Relaxed surfaces of TlAg2AsS4 (I-42m)

Miller indices refer to the conventional cell with roughly a = 6.8 Å, c = 8.2 Å. A slab's termination, or an adsorbate's site, needn't be the most stable one. Unless it was free, the lattice is the bulk crystal's, which may come from another functional.

A (101) slab (12 Ag, 6 As, 24 S and 6 Tl atoms), relaxed in r2SCAN with the first 22 atoms held:
48
Lattice="6.7507 0 0 0 10.7351 0 0 0 30.1467" pbc="T T F"
S 5.474 3.398 11.59
S 2.098 8.766 11.59
Tl 3.375 1.122 12.449
Tl 0 6.49 12.449
S 2.098 4.215 13.307
S 5.474 9.582 13.307
Ag 0 2.745 13.761
Ag 3.375 8.113 13.761
S 1.277 0.759 14.854
S 4.652 6.126 14.854
As 3.375 4.367 15.073
As 0 9.735 15.073
S 4.652 2.609 15.293
S 1.277 7.976 15.293
Ag 3.375 0.622 16.386
Ag 0 5.99 16.386
S 2.098 4.52 16.839
S 5.474 9.888 16.839
Tl 0 2.245 17.698
Tl 3.375 7.612 17.698
S 5.474 5.337 18.556
S 2.098 10.705 18.556
Tl 6.676 0.285 7.403
S 5.337 3.176 8.055
S 1.916 8.63 8.079
Ag 0.101 7.329 9.14
Ag 3.411 2.164 9.172
S 1.293 4.972 9.496
S 4.613 10.392 9.603
As 6.678 3.305 9.748
As 3.303 8.628 9.746
S 1.172 1.466 9.87
S 4.556 6.84 9.866
Ag 3.341 4.678 10.961
Ag 6.675 9.876 10.966
Ag 3.3 4.227 19.181
Ag 6.716 9.425 19.186
S 4.547 1.901 20.277
S 1.18 7.263 20.281
As 3.303 0.063 20.399
As 6.678 5.475 20.4
S 1.238 3.71 20.544
S 4.668 9.13 20.65
Ag 0.036 1.204 20.975
Ag 3.476 6.774 21.007
S 1.962 0.191 22.091
S 5.291 5.472 22.068
Tl 3.301 3.082 22.744

A (101) slab (6 Ag, 3 As, 12 S and 3 Tl atoms), relaxed in r2SCAN with the first 10 atoms held:
24
Lattice="6.3406 0 0 2.747 5.7147 0 0 0 29.2882" pbc="T T F"
S 6.891 2.825 11.59
Tl 3.594 2.26 12.449
S 4.403 5.248 13.307
Ag 6.764 4.253 13.761
S 5.019 0.677 14.854
As 0.847 0.532 15.073
S 1.656 2.55 15.293
Ag 4.017 2.526 16.386
S 4.144 5.085 16.839
Tl 7.187 4.52 17.698
Tl 8.943 5.545 7.343
S 7.164 2.732 7.996
Ag 2.821 1.851 9.16
S 4.158 4.163 9.517
As 6.36 3.876 9.721
S 4.547 0.211 9.764
Ag 0.679 0.349 11.089
S 5.367 1.855 18.488
Ag 1.037 0.7 19.558
S 2.379 2.918 20.083
As 4.564 2.771 20.339
S 5.325 4.803 20.611
Ag 7.955 5.06 20.963
S 5.244 1.566 21.972

A (100) slab (8 Ag, 4 As, 16 S and 4 Tl atoms), relaxed in r2SCAN:
32
Lattice="6.7507 0 0 0 8.3469 0 0 0 27.08" pbc="T T F"
S 5.371 3.022 7.161
S 1.38 5.325 7.161
Tl 0 0 8.338
As 0 4.173 8.339
Ag 3.559 2.728 8.837
Ag 3.191 5.619 8.837
S 1.216 2.831 9.654
S 5.534 5.516 9.654
S 4.747 1.138 10.571
S 2.003 7.209 10.571
As 3.375 0 11.838
Ag 0.043 2.094 11.831
Ag 6.708 6.253 11.831
Tl 3.375 4.173 11.955
S 2.167 1.295 13.123
S 4.584 7.052 13.123
S 5.542 2.878 13.957
S 1.208 5.469 13.957
Tl 0 0 15.125
Ag 3.418 2.079 15.249
As 0 4.173 15.242
Ag 3.333 6.268 15.249
S 1.372 3.036 16.509
S 5.379 5.311 16.509
S 4.592 1.342 17.426
S 2.159 7.004 17.426
Ag 0.184 1.445 18.242
Ag 6.567 6.902 18.242
As 3.375 0 18.741
Tl 3.375 4.173 18.742
S 1.995 1.152 19.919
S 4.755 7.195 19.919

A (001) slab (6 Ag, 3 As, 12 S and 3 Tl atoms), relaxed in r2SCAN:
24
Lattice="6.7507 0 0 0 6.7507 0 0 0 26.9204" pbc="T T F"
S 2.048 2.153 8.047
S 4.703 4.598 8.047
Ag 0 3.375 8.228
As 3.375 3.375 9.252
Tl 0 0 9.407
S 4.617 2.088 10.541
S 2.134 4.662 10.541
Ag 0 3.375 11.286
Ag 3.375 0 11.369
S 1.264 1.272 12.213
S 5.486 5.479 12.213
As 0 0 13.46
Tl 3.375 3.375 13.46
S 5.486 1.272 14.708
S 1.264 5.479 14.708
Ag 3.375 0 15.551
Ag 0 3.375 15.634
S 2.134 2.088 16.38
S 4.617 4.662 16.38
Tl 0 0 17.513
As 3.375 3.375 17.668
Ag 0 3.375 18.692
S 4.703 2.153 18.873
S 2.048 4.598 18.873

A (301) slab (10 Ag, 5 As, 20 S and 5 Tl atoms), relaxed in r2SCAN with the first 17 atoms held:
40
Lattice="6.7507 0 0 3.3753 12.9674 0 0 0 26.1966" pbc="T T F"
As 6.751 10.332 10.926
S 2.098 4.569 11.545
Ag 3.375 12.346 11.469
S 8.028 8.812 11.839
Tl 3.375 1.394 12.012
S 4.652 6.943 12.185
S 5.474 11.186 12.479
Ag 6.751 3.409 12.555
As 3.375 5.423 13.098
Ag 6.751 7.438 13.641
S 8.849 12.628 13.718
S 4.652 3.904 14.011
Tl 3.375 9.453 14.185
S 1.277 2.035 14.358
S 2.098 6.278 14.651
Ag 6.751 11.468 14.728
As 6.751 0.515 15.271
S 5.412 1.472 7.138
S 1.435 3.693 7.701
Tl 3.424 11.552 7.732
As 6.778 2.332 8.576
Ag 3.559 0.812 8.67
Ag 3.234 3.614 9.417
S 5.428 9.538 9.372
S 1.211 0.668 9.51
Tl 6.775 6.264 9.932
S 8.078 11.809 9.982
S 5.578 3.278 10.19
Ag 3.544 8.956 10.866
Ag 3.471 1.697 15.402
S 5.494 7.499 15.904
S 4.73 12.058 16.191
Tl 6.766 4.648 16.495
S 7.967 10.024 16.512
S 5.449 1.347 16.773
Ag 3.241 7.314 16.949
Ag 3.526 10.15 17.448
As 6.707 8.484 17.515
S 8.029 7.011 18.393
S 5.297 9.232 18.929
